Relaxed crystal structures

K2PtF6 (P-3m1), relaxed in PBE:
{"group": "P-3m1", "cell": {"a": 5.912, "c": 4.784}, "sites": [["K", "2d", "1/3", "2/3", 0.2812], ["Pt", "1a", 0, 0, 0], ["F", "6i", 0.1618, 0.8382, 0.7784]]}

Cs2PtF6 (P-3m1), relaxed in PBE:
{"group": "P-3m1", "cell": {"a": 6.35, "c": 5.261}, "sites": [["Cs", "2d", "1/3", "2/3", 0.2874], ["Pt", "1a", 0, 0, 0], ["F", "6i", 0.1497, 0.8503, 0.7939]]}

In2HfF6 (P-3m1), relaxed in PBE:
{"group": "P-3m1", "cell": {"a": 6.081, "c": 6.973}, "sites": [["In", "2d", "1/3", "2/3", 0.3803], ["Hf", "1a", 0, 0, 0], ["F", "6i", 0.3122, 1.1561, 0.8314]]}

Ag2HfF6 (P-3m1), relaxed in PBE:
{"group": "P-3m1", "cell": {"a": 5.848, "c": 4.911}, "sites": [["Ag", "2d", "1/3", "2/3", 0.4107], ["Hf", "1a", 0, 0, 0], ["F", "6i", 0.1629, 0.8371, 0.764]]}

Ba2ZnF6 (P-3m1), relaxed in PBE:
{"group": "P-3m1", "cell": {"a": 5.893, "c": 4.529}, "sites": [["Ba", "2d", "1/3", "2/3", 0.2667], ["Zn", "1a", 0, 0, 0], ["F", "6i", 0.1734, 0.8266, 0.7665]]}

Ba2OsH6 (P-3m1), relaxed in PBE:
{"group": "P-3m1", "cell": {"a": 5.368, "c": 5.058}, "sites": [["Ba", "2d", "1/3", "2/3", 0.266], ["Os", "1a", 0, 0, 0], ["H", "6i", 0.1536, 0.8464, 0.8019]]}

Ba2OsH6 (Fm-3m), relaxed in PBE:
{"group": "Fm-3m", "cell": {"a": 8.082}, "sites": [["Ba", "8c", 0.25, 0.25, 0.25], ["Os", "4a", 0, 0, 0], ["H", "24e", 0.2153, 0, 0]]}

Ba2XeO6 (P-3m1), relaxed in PBE:
{"group": "P-3m1", "cell": {"a": 5.762, "c": 4.874}, "sites": [["Ba", "2d", "1/3", "2/3", 0.2714], ["Xe", "1a", 0, 0, 0], ["O", "6i", 0.157, 0.843, 0.7874]]}

La2WO6 (P-3m1), relaxed in PBE:
{"group": "P-3m1", "cell": {"a": 5.517, "c": 4.318}, "sites": [["La", "2d", "1/3", "2/3", 0.2811], ["W", "1a", 0, 0, 0], ["O", "6i", 0.1699, 0.8301, 0.7595]]}

La2TeO6 (P-3m1), relaxed in PBE:
{"group": "P-3m1", "cell": {"a": 5.568, "c": 4.33}, "sites": [["La", "2d", "1/3", "2/3", 0.2681], ["Te", "1a", 0, 0, 0], ["O", "6i", 0.173, 0.827, 0.7679]]}

Ba2YbF6 (P-3m1), relaxed in PBE:
{"group": "P-3m1", "cell": {"a": 6.496, "c": 4.25}, "sites": [["Ba", "2d", "1/3", "2/3", 0.2666], ["Yb", "1a", 0, 0, 0], ["F", "6i", 0.1839, 0.8161, 0.7578]]}
